Relaxed crystal structures

BeAl2S4 (I-42m), relaxed in r2SCAN:
{"group": "I-42m", "cell": {"a": 5.166, "c": 10.082}, "sites": [["Be", "2a", 0, 0, 0], ["Al", "4d", 0, 0.5, 0.25], ["S", "8i", 0.2407, 0.2407, 0.1173]]}

ZnGa2S4 (I-42m), relaxed in r2SCAN:
{"group": "I-42m", "cell": {"a": 5.192, "c": 10.798}, "sites": [["Zn", "2a", 0, 0, 0], ["Ga", "4d", 0, 0.5, 0.25], ["S", "8i", 0.2609, 0.2609, 0.123]]}

BeB2S4 (I-42m), relaxed in r2SCAN:
{"group": "I-42m", "cell": {"a": 4.499, "c": 9.672}, "sites": [["Be", "2a", 0, 0, 0], ["B", "4d", 0, 0.5, 0.25], ["S", "8i", 0.2564, 0.2564, 0.1321]]}

Be2SiS4 (I-42m), relaxed in r2SCAN:
{"group": "I-42m", "cell": {"a": 5.003, "c": 9.557}, "sites": [["Si", "2a", 0, 0, 0], ["Be", "4d", 0, 0.5, 0.25], ["S", "8i", 0.2483, 0.2483, 0.1264]]}

Cu2WS4 (I-42m), relaxed in r2SCAN:
{"group": "I-42m", "cell": {"a": 5.375, "c": 10.077}, "sites": [["W", "2a", 0, 0, 0], ["Cu", "4d", 0, 0.5, 0.25], ["S", "8i", 0.2405, 0.2405, 0.1241]]}

MgAl2S4 (R-3m), relaxed in r2SCAN:
{"group": "R-3m", "cell": {"a": 3.696, "c": 37.525}, "sites": [["Mg", "3a", 0, 0, 0], ["Al", "6c", 0, 0, 0.4275], ["S", "6c", 0, 0, 0.3701], ["S", "6c", 0, 0, 0.7862]]}

MgNb2S4 (Pm), relaxed in r2SCAN:
{"group": "Pm", "cell": {"a": 5.796, "b": 3.383, "c": 6.75, "beta": 106.97}, "sites": [["Mg", "1a", 0.833, 0, 0.5], ["Nb", "1a", 0.0057, 0, 0.0024], ["Nb", "1b", 0.4926, 0.5, -0.0052], ["S", "1a", 0.4185, 0, 0.2419], ["S", "1b", 0.9121, 0.5, 0.2438], ["S", "1a", 0.2495, 0, 0.7534], ["S", "1b", 0.7504, 0.5, 0.7564]]}

ZnAl2S4 (I-42m), relaxed in r2SCAN:
{"group": "I-42m", "cell": {"a": 5.181, "c": 10.791}, "sites": [["Zn", "2a", 0, 0, 0], ["Al", "4d", 0, 0.5, 0.25], ["S", "8i", 0.2585, 0.2585, 0.126]]}

MgAl2S4 (I-42m), relaxed in PBEsol:
{"group": "I-42m", "cell": {"a": 5.147, "c": 11.346}, "sites": [["Mg", "2a", 0, 0, 0], ["Al", "4d", 0, 0.5, 0.25], ["S", "8i", 0.2662, 0.2662, 0.1305]]}
